Relaxed surfaces of SiC (P3m1)

Miller indices refer to the conventional cell with roughly a = 3.1 Å, c = 35.3 Å. A slab's termination, or an adsorbate's site, needn't be the most stable one. Unless it was free, the lattice is the bulk crystal's, which may come from another functional.

A (11-20) slab (98 C and 98 Si atoms), relaxed in r2SCAN:
196
Lattice="5.3326 0 0 0 35.2431 0 0 0 22.9564" pbc="T T F"
C 0.007 1.836 6.843
C 1.774 11.902 6.841
C 0.005 21.97 6.841
C 3.548 29.525 6.843
C 1.737 4.34 6.928
C 5.324 6.899 6.861
C 3.55 9.404 6.869
C 0.043 14.407 6.929
C 1.788 16.967 6.861
C 3.561 19.471 6.869
C 1.737 24.473 6.928
C 5.327 27.03 6.86
C 1.816 32.027 6.928
C 3.56 34.584 6.86
Si 5.142 0.102 7.093
Si 1.583 2.603 7.106
Si 0.169 5.154 7.083
Si 3.746 7.665 7.108
Si 1.968 10.166 7.087
Si 0.198 12.67 7.105
Si 1.61 15.222 7.083
Si 3.366 17.732 7.108
Si 5.143 20.233 7.087
Si 1.581 22.736 7.105
Si 0.17 25.287 7.083
Si 3.745 27.791 7.093
Si 1.971 30.291 7.106
Si 3.383 32.84 7.083
Si 4.451 2.503 8.328
Si 0.903 7.54 8.341
Si 4.455 10.058 8.34
Si 2.662 12.571 8.327
Si 0.877 17.608 8.341
Si 2.656 20.126 8.34
Si 4.449 22.638 8.327
Si 0.899 27.676 8.339
Si 4.437 30.192 8.328
Si 2.656 35.231 8.338
C 2.686 1.865 8.387
C 4.434 4.387 8.38
Si 2.677 5.013 8.364
C 2.66 6.89 8.381
C 0.882 9.414 8.378
C 4.427 11.934 8.387
C 2.678 14.454 8.38
Si 4.435 15.08 8.364
C 4.453 16.957 8.381
C 0.896 19.482 8.379
C 2.684 22.001 8.388
C 4.433 24.521 8.379
Si 2.676 25.148 8.363
C 2.658 27.027 8.377
C 0.869 29.553 8.387
C 4.454 32.075 8.38
Si 0.878 32.703 8.363
C 0.896 34.581 8.377
Si 5.317 -0.002 9.946
C 5.327 1.887 9.929
Si 1.778 2.513 9.95
C 1.796 4.406 9.943
Si 0.02 5.035 9.95
C 0.022 6.923 9.932
Si 3.576 7.551 9.949
C 3.575 9.44 9.931
Si 1.794 10.066 9.947
C 1.786 11.955 9.928
Si 0.002 12.581 9.949
C 5.316 14.474 9.943
Si 1.76 15.103 9.949
C 1.757 16.991 9.932
Si 3.536 17.619 9.949
C 3.537 19.508 9.932
Si 5.317 20.134 9.947
C 5.325 22.023 9.929
Si 1.776 22.65 9.949
C 1.794 24.543 9.943
Si 0.016 25.172 9.949
C 0.018 27.061 9.93
Si 3.57 27.687 9.947
C 3.56 29.576 9.929
Si 1.777 30.203 9.949
C 1.76 32.097 9.942
Si 3.537 32.725 9.948
C 3.536 34.614 9.93
C 2.674 1.875 11.478
Si 4.453 2.507 11.478
C 4.451 4.402 11.478
Si 2.674 5.026 11.478
C 2.676 6.915 11.478
Si 0.897 7.543 11.478
C 0.895 9.431 11.478
Si 4.447 10.057 11.478
C 4.439 11.943 11.478
Si 2.66 12.575 11.478
C 2.662 14.47 11.478
Si 4.439 15.094 11.478
C 4.437 16.983 11.478
Si 0.883 17.611 11.478
C 0.884 19.499 11.478
Si 2.664 20.125 11.478
C 2.672 22.012 11.478
Si 4.45 22.644 11.478
C 4.448 24.54 11.478
Si 2.67 25.163 11.478
C 2.671 27.053 11.478
Si 0.89 27.678 11.478
C 0.881 29.565 11.478
Si 4.435 30.197 11.478
C 4.438 32.093 11.478
Si 0.883 32.717 11.478
C 0.884 34.606 11.478
Si 2.664 35.232 11.478
Si 5.317 -0.002 13.01
C 5.327 1.887 13.028
Si 1.778 2.513 13.007
C 1.796 4.406 13.014
Si 0.02 5.035 13.007
C 0.022 6.923 13.025
Si 3.576 7.551 13.007
C 3.575 9.44 13.025
Si 1.794 10.066 13.009
C 1.786 11.955 13.028
Si 0.002 12.581 13.007
C 5.316 14.474 13.013
Si 1.76 15.103 13.007
C 1.757 16.991 13.025
Si 3.536 17.619 13.007
C 3.537 19.508 13.025
Si 5.317 20.134 13.009
C 5.325 22.023 13.028
Si 1.776 22.65 13.007
C 1.794 24.543 13.014
Si 0.016 25.172 13.008
C 0.018 27.061 13.026
Si 3.57 27.687 13.01
C 3.56 29.576 13.028
Si 1.777 30.203 13.007
C 1.76 32.097 13.014
Si 3.537 32.725 13.008
C 3.536 34.614 13.027
C 2.686 1.865 14.57
Si 4.451 2.503 14.628
C 4.434 4.387 14.576
Si 2.677 5.013 14.592
C 2.66 6.89 14.576
Si 0.903 7.54 14.616
C 0.882 9.414 14.578
Si 4.455 10.058 14.617
C 4.427 11.934 14.569
Si 2.662 12.571 14.629
C 2.678 14.454 14.577
Si 4.435 15.08 14.592
C 4.453 16.957 14.576
Si 0.877 17.608 14.615
C 0.896 19.482 14.577
Si 2.656 20.126 14.616
C 2.684 22.001 14.568
Si 4.449 22.638 14.629
C 4.433 24.521 14.577
Si 2.676 25.148 14.593
C 2.658 27.027 14.579
Si 0.899 27.676 14.618
C 0.869 29.553 14.569
Si 4.437 30.192 14.628
C 4.454 32.075 14.577
Si 0.878 32.703 14.593
C 0.896 34.581 14.579
Si 2.656 35.231 14.618
Si 3.746 7.665 15.849
Si 3.366 17.732 15.848
Si 5.142 0.102 15.864
Si 1.583 2.603 15.851
Si 0.169 5.154 15.874
Si 1.968 10.166 15.87
Si 0.198 12.67 15.852
Si 1.61 15.222 15.874
Si 5.143 20.233 15.869
Si 1.581 22.736 15.852
Si 0.17 25.287 15.873
Si 3.745 27.791 15.863
Si 1.971 30.291 15.851
Si 3.383 32.84 15.873
C 1.737 4.34 16.028
C 0.043 14.407 16.028
C 1.737 24.473 16.029
C 1.816 32.027 16.029
C 0.007 1.836 16.114
C 5.324 6.899 16.096
C 3.55 9.404 16.088
C 1.774 11.902 16.116
C 1.788 16.967 16.095
C 3.561 19.471 16.087
C 0.005 21.97 16.115
C 5.327 27.03 16.096
C 3.548 29.525 16.113
C 3.56 34.584 16.097

A (10-10) slab (56 C and 56 Si atoms), relaxed in r2SCAN with the first 56 atoms held:
112
Lattice="3.0788 0 0 0 35.2431 0 0 0 25.274" pbc="T T F"
Si 0 2.518 10.415
C 0 4.411 10.415
Si 0 10.067 10.415
C 0 11.954 10.415
Si 0 15.105 10.415
C 0 16.993 10.415
Si 0 22.655 10.415
C 0 24.548 10.415
Si 0 30.208 10.415
C 0 32.101 10.415
Si 1.539 7.552 11.304
C 1.539 9.44 11.304
Si 1.539 17.62 11.304
C 1.539 19.508 11.304
Si 1.539 27.688 11.304
C 1.539 29.576 11.304
Si 1.539 32.727 11.304
C 1.539 34.614 11.304
Si 0 -0.002 12.193
C 0 1.886 12.193
Si 0 5.037 12.193
C 0 6.924 12.193
Si 0 12.586 12.193
C 0 14.48 12.193
Si 0 20.135 12.193
C 0 22.023 12.193
Si 0 25.173 12.193
C 0 27.061 12.193
Si 1.539 2.518 13.081
C 1.539 4.411 13.081
Si 1.539 10.067 13.081
C 1.539 11.954 13.081
Si 1.539 15.105 13.081
C 1.539 16.993 13.081
Si 1.539 22.655 13.081
C 1.539 24.548 13.081
Si 1.539 30.208 13.081
C 1.539 32.101 13.081
Si 0 7.552 13.97
C 0 9.44 13.97
Si 0 17.62 13.97
C 0 19.508 13.97
Si 0 27.688 13.97
C 0 29.576 13.97
Si 0 32.727 13.97
C 0 34.614 13.97
Si 1.539 -0.002 14.859
C 1.539 1.886 14.859
Si 1.539 5.037 14.859
C 1.539 6.924 14.859
Si 1.539 12.586 14.859
C 1.539 14.48 14.859
Si 1.539 20.135 14.859
C 1.539 22.023 14.859
Si 1.539 25.173 14.859
C 1.539 27.061 14.859
C 0 14.447 7.012
Si 0 12.739 7.065
C 1.539 11.904 7.659
Si 1.539 15.18 7.681
C 1.539 16.982 7.907
Si 1.539 30.341 7.95
C 1.539 32.053 7.906
Si 1.539 10.109 7.958
Si 0 7.442 8.491
C 0 29.492 8.547
C 0 9.38 8.577
Si 0 17.697 8.568
Si 0 32.795 8.577
Si 0 27.651 8.709
C 0 19.515 8.798
C 0 34.607 8.8
Si 1.539 0.123 9.429
Si 1.539 20.256 9.419
C 1.539 26.96 9.437
C 1.539 6.881 9.48
C 1.539 14.481 9.545
C 1.539 1.955 9.64
Si 1.539 12.635 9.565
C 1.539 22.102 9.63
Si 1.539 25.061 9.599
Si 1.539 5.055 9.711
C 0 12.031 15.638
Si 0 15.125 15.56
Si 0 2.558 15.718
C 0 4.406 15.723
Si 0 22.705 15.711
C 0 24.551 15.728
C 0 32.069 15.722
Si 0 10.205 15.841
C 0 16.949 15.794
Si 0 30.177 15.792
C 1.539 9.433 16.447
C 1.539 29.626 16.562
Si 1.539 32.592 16.551
Si 1.539 7.613 16.709
C 1.539 19.447 16.695
C 1.539 34.495 16.717
Si 1.539 17.508 16.784
Si 1.539 27.776 16.757
Si 0 20.176 17.312
C 0 6.898 17.377
C 0 27.053 17.397
Si 0 35.202 17.428
C 0 1.795 17.596
Si 0 5.091 17.59
C 0 21.971 17.61
Si 0 25.252 17.594
Si 1.539 2.635 18.194
C 1.539 4.346 18.249
Si 1.539 22.804 18.208
C 1.539 24.512 18.256

A (11-21) slab (98 C and 98 Si atoms), relaxed in r2SCAN with the first 74 atoms held:
196
Lattice="5.3326 0 0 2.6663 35.2767 0 0 0 24.4031" pbc="T T F"
Si 3.555 32.561 10.183
C 3.555 34.447 10.265
Si 5.333 35.074 10.293
C 2.666 1.683 10.375
Si 4.444 2.314 10.403
C 4.444 4.205 10.485
Si 2.666 4.83 10.513
C 2.666 6.716 10.595
Si 0.889 7.343 10.622
C 0.889 9.23 10.705
Si 4.444 9.856 10.732
C 4.444 11.742 10.815
Si 2.666 12.373 10.842
C 2.666 14.264 10.925
Si 4.444 14.889 10.952
C 4.444 16.775 11.034
Si 6.221 17.402 11.062
C 6.221 19.288 11.144
Si 2.666 19.914 11.172
C 2.666 21.8 11.254
Si 4.444 22.432 11.281
C 4.444 24.323 11.364
Si 2.666 24.948 11.391
C 2.666 26.834 11.474
Si 6.221 27.46 11.501
C 6.221 29.346 11.584
Si 4.444 29.977 11.611
C 4.444 31.869 11.694
Si 6.221 32.494 11.721
C 6.221 34.38 11.803
Si 2.666 35.006 11.831
C 5.333 1.615 11.913
Si 1.778 2.247 11.941
C 1.778 4.138 12.023
Si 5.333 4.763 12.051
C 5.333 6.649 12.133
Si 3.555 7.276 12.16
C 3.555 9.162 12.243
Si 1.778 9.789 12.27
C 1.778 11.674 12.352
Si 5.333 12.306 12.38
C 5.333 14.197 12.463
Si 1.778 14.822 12.49
C 1.778 16.708 12.572
Si 3.555 17.335 12.6
C 3.555 19.221 12.682
Si 5.333 19.847 12.709
C 5.333 21.733 12.792
Si 1.778 22.364 12.819
C 7.11 24.256 12.902
Si 5.333 24.881 12.929
C 5.333 26.767 13.012
Si 3.555 27.393 13.039
C 3.555 29.279 13.121
Si 7.11 29.91 13.149
C 7.11 31.802 13.232
Si 3.555 32.427 13.259
C 3.555 34.313 13.341
Si 5.333 34.939 13.369
C 2.666 1.548 13.451
Si 4.444 2.18 13.479
C 4.444 4.071 13.561
Si 2.666 4.696 13.589
C 2.666 6.582 13.671
Si 0.889 7.209 13.698
C 0.889 9.095 13.781
Si 4.444 9.721 13.808
C 4.444 11.607 13.89
Si 2.666 12.238 13.918
C 2.666 14.13 14.001
Si 4.444 14.755 14.028
C 4.444 16.641 14.11
Si 6.221 17.267 14.138
C 6.221 19.154 14.22
C 5.299 26.991 6.891
C 3.541 29.501 6.927
Si 3.734 27.752 7.124
C 7.155 32.001 7.138
Si 7.3 30.258 7.223
C 3.569 34.552 7.189
C 2.675 1.769 7.281
Si 3.392 32.802 7.329
Si 2.485 0.025 7.453
C 4.393 4.267 7.47
C 2.642 6.824 7.518
Si 4.25 2.523 7.573
C 0.871 9.326 7.636
Si 2.824 5.07 7.66
C 4.436 11.824 7.72
Si 1.064 7.578 7.796
Si 4.622 10.077 7.887
C 2.719 14.327 7.909
Si 2.861 12.581 8.012
C 4.471 16.885 7.956
Si 4.288 15.13 8.099
C 6.244 19.39 8.074
Si 6.05 17.638 8.233
C 2.684 21.893 8.159
Si 2.493 20.138 8.326
C 4.406 24.395 8.349
Si 4.265 22.635 8.449
C 2.636 26.933 8.376
Si 6.19 27.552 8.365
Si 4.444 30.092 8.445
Si 2.817 25.141 8.533
C 6.211 29.449 8.477
C 4.465 31.973 8.585
Si 6.221 32.607 8.607
C 6.24 34.483 8.7
Si 2.669 35.131 8.699
C 5.354 1.729 8.82
Si 1.787 2.367 8.798
C 1.755 4.248 8.922
Si 5.329 4.875 8.937
C 5.308 6.75 9.032
Si 3.549 7.399 9.029
C 3.532 9.271 9.142
Si 1.772 9.915 9.138
Si 5.323 12.425 9.236
C 1.755 11.79 9.26
C 5.356 14.308 9.361
Si 1.782 14.934 9.376
C 1.804 16.811 9.47
Si 3.564 17.458 9.468
C 3.581 19.334 9.58
Si 5.343 19.972 9.579
C 5.363 21.852 9.697
Si 1.795 22.485 9.681
C 7.084 24.379 9.799
Si 5.325 25.025 9.836
C 5.337 26.895 9.935
Si 3.573 27.544 9.995
C 3.565 29.419 10.023
Si 7.114 30.045 10.079
C 7.103 31.937 10.154
Si 2.658 19.799 14.242
C 2.655 21.686 14.346
Si 4.443 22.311 14.351
C 4.467 24.183 14.422
Si 2.694 24.816 14.432
C 2.662 26.675 14.514
Si 6.236 27.315 14.607
C 6.198 29.191 14.669
Si 4.418 29.78 14.784
C 4.457 31.684 14.799
Si 6.216 32.32 14.838
C 6.237 34.204 14.901
C 5.353 1.456 15.002
Si 2.666 34.851 14.964
Si 1.786 2.09 15.083
C 1.754 3.976 15.121
Si 5.329 4.602 15.164
C 5.308 6.478 15.23
Si 3.549 7.125 15.292
C 3.533 9 15.34
Si 1.773 9.643 15.402
C 1.756 11.522 15.443
Si 5.324 12.154 15.524
C 5.357 14.04 15.562
Si 1.783 14.669 15.603
C 1.806 16.546 15.67
Si 3.564 17.201 15.73
C 3.581 19.079 15.776
Si 5.339 19.731 15.846
C 5.355 21.619 15.892
Si 1.792 22.264 15.991
C 7.133 24.156 15.995
Si 5.389 24.796 16.038
C 5.315 26.602 15.985
Si 7.295 29.853 16.005
Si 3.616 27.216 16.095
Si 3.386 32.404 16.12
C 3.51 29.031 16.227
C 7.152 31.59 16.244
Si 5.147 34.91 16.215
Si 4.248 2.137 16.315
C 3.567 34.14 16.413
C 2.673 1.358 16.539
Si 2.823 4.684 16.451
Si 1.064 7.196 16.534
C 4.392 3.866 16.569
C 2.642 6.419 16.745
Si 4.622 9.695 16.661
C 0.87 8.924 16.845
Si 2.863 12.204 16.756
Si 4.29 14.758 16.89
C 4.436 11.42 16.98
C 2.723 13.934 17.007
Si 6.051 17.275 16.972
Si 2.497 19.784 17.098
C 4.474 16.493 17.182
Si 4.235 22.326 17.193
Si 2.933 25.063 17.172
C 6.25 19.003 17.279
C 2.684 21.507 17.427
C 4.392 24.064 17.409

A (11-22) slab (98 C and 98 Si atoms), relaxed in r2SCAN with the first 80 atoms held:
196
Lattice="5.3326 0 0 0 35.3773 0 0 0 25.6053" pbc="T T F"
Si 2.666 12.137 10.639
Si 1.778 29.825 10.639
C 2.666 14.023 10.804
C 1.778 31.711 10.804
Si 4.444 14.646 10.859
Si 3.555 32.334 10.859
C 4.444 16.526 11.023
C 3.555 34.215 11.023
Si 0.889 17.151 11.078
Si 0 34.84 11.077
C 0 1.343 11.242
C 0.889 19.033 11.242
Si 1.778 1.972 11.297
Si 2.666 19.657 11.296
C 1.778 3.859 11.462
Si 0 4.482 11.516
C 2.666 21.537 11.461
Si 4.444 22.167 11.516
C 0 6.362 11.68
Si 3.555 6.987 11.735
C 4.444 24.053 11.68
Si 2.666 24.676 11.735
C 3.555 8.868 11.899
C 2.666 26.557 11.899
Si 1.778 9.493 11.954
Si 0.889 27.181 11.954
C 1.778 11.373 12.118
C 0.889 29.062 12.118
Si 0 12.003 12.173
Si 4.444 29.691 12.173
C 0 13.889 12.338
C 4.444 31.577 12.338
Si 1.778 14.512 12.392
Si 0.889 32.2 12.392
C 1.778 16.392 12.556
Si 3.555 17.017 12.611
C 0.889 34.081 12.556
Si 2.666 34.706 12.611
C 2.666 1.209 12.775
Si 4.444 1.838 12.83
C 3.555 18.899 12.775
Si 0 19.523 12.83
C 4.444 3.725 12.995
Si 2.666 4.348 13.05
C 0 21.403 12.994
Si 1.778 22.033 13.049
C 2.666 6.228 13.214
C 1.778 23.919 13.214
Si 0.889 6.853 13.268
Si 0 24.542 13.268
C 0.889 8.734 13.433
C 0 26.423 13.433
Si 4.444 9.359 13.487
Si 3.555 27.047 13.487
C 4.444 11.239 13.652
Si 2.666 11.869 13.707
C 3.555 28.928 13.652
Si 1.778 29.557 13.707
C 2.666 13.755 13.871
Si 4.444 14.378 13.926
C 1.778 31.444 13.871
Si 3.555 32.067 13.926
C 4.444 16.258 14.09
Si 0.889 16.883 14.145
C 3.555 33.947 14.09
Si 0 34.572 14.145
C 0 1.075 14.309
C 0.889 18.765 14.309
Si 1.778 1.704 14.364
Si 2.666 19.389 14.363
C 1.778 3.591 14.529
C 2.666 21.269 14.528
Si 0 4.214 14.583
Si 4.444 21.899 14.583
C 0 6.094 14.747
C 4.444 23.785 14.748
Si 3.555 6.719 14.802
Si 2.666 24.408 14.802
C 3.555 8.6 14.966
C 2.666 26.289 14.966
C 1.743 24.308 7.086
Si 1.689 22.541 7.21
C 0.355 21.329 7.343
C 0.017 26.906 7.28
Si 0.205 25.152 7.355
C 3.561 29.394 7.491
Si 3.764 27.643 7.58
Si 1.987 30.141 7.818
C 1.835 31.888 7.796
C 0.751 20.074 8.004
Si 3.399 32.69 8.021
C 3.571 34.447 7.955
C 0.008 1.561 8.156
Si 5.152 35.188 8.251
Si 2.5 20.032 8.404
C 2.848 21.813 8.405
Si 1.582 2.305 8.479
C 1.724 4.053 8.453
Si 4.578 22.345 8.463
C 5.304 6.609 8.611
C 4.476 24.243 8.551
Si 2.698 24.876 8.593
Si 0.155 4.85 8.678
C 3.534 9.11 8.842
C 2.674 26.756 8.783
Si 0.914 27.425 8.816
Si 3.727 7.354 8.921
C 0.882 29.295 9.028
Si 4.448 29.938 9.029
Si 1.958 9.86 9.133
C 1.776 11.617 9.075
C 4.472 31.814 9.242
C 0.023 14.098 9.348
Si 0.895 32.444 9.283
Si 0.192 12.348 9.376
C 1.765 16.642 9.494
C 0.91 34.315 9.46
Si 2.67 34.965 9.486
Si 1.596 14.875 9.564
C 3.547 19.127 9.644
C 2.688 1.457 9.69
Si 4.453 2.096 9.696
Si 0.01 19.828 9.709
Si 3.355 17.323 9.797
C 4.42 3.971 9.902
Si 2.661 4.598 9.943
C 0.014 21.682 10.018
Si 1.789 22.3 10.008
C 2.64 6.468 10.12
Si 0.881 7.117 10.144
C 1.809 24.179 10.138
Si 0.027 24.799 10.204
C 0.865 8.985 10.341
C 0.025 26.684 10.347
Si 4.437 9.625 10.367
Si 3.574 27.305 10.422
C 4.422 11.496 10.583
C 3.566 29.195 10.567
Si 1.785 9.235 15.012
Si 0.893 26.905 15.071
C 1.785 11.116 15.195
Si 0.002 11.742 15.234
C 0.865 28.778 15.197
Si 4.433 29.404 15.304
C 5.316 13.626 15.405
C 4.463 31.284 15.425
Si 1.76 14.257 15.454
Si 0.889 31.907 15.494
C 1.753 16.121 15.637
C 0.909 33.78 15.645
Si 3.537 16.742 15.663
Si 2.669 34.421 15.734
C 3.596 18.653 15.817
C 2.688 0.919 15.856
Si 0.025 19.326 15.932
Si 1.55 21.91 15.873
Si 4.453 1.549 15.963
C 5.307 21.133 16.031
C 4.422 3.43 16.083
Si 0.174 24.418 16.118
Si 2.663 4.054 16.152
C 1.753 23.625 16.196
C 2.642 5.926 16.3
Si 3.747 26.913 16.329
Si 0.884 6.571 16.388
C 0.869 8.443 16.513
C 5.327 26.137 16.494
Si 1.969 29.397 16.54
Si 4.44 9.08 16.607
C 4.421 10.955 16.726
C 3.547 28.618 16.734
Si 2.657 11.588 16.845
Si 3.391 31.931 16.784
C 1.821 31.112 16.87
C 2.678 13.472 16.961
Si 4.438 14.094 17.04
Si 5.151 34.427 16.989
Si 1.584 1.543 17.197
C 4.466 15.967 17.163
C 3.569 33.649 17.154
Si 0.862 16.666 17.312
C 0.91 18.503 17.312
C 0.009 0.757 17.387
Si 0.159 4.083 17.442
Si 2.651 18.67 17.414
C 1.727 3.26 17.525
Si 3.732 6.588 17.634
C 5.31 5.803 17.81
Si 1.957 9.078 17.866
C 3.538 8.3 18.018
Si 0.19 11.571 18.072
C 1.767 10.787 18.263
Si 1.611 14.106 18.329
C 0.042 13.286 18.404
Si 3.307 16.678 18.401
C 1.796 15.828 18.696
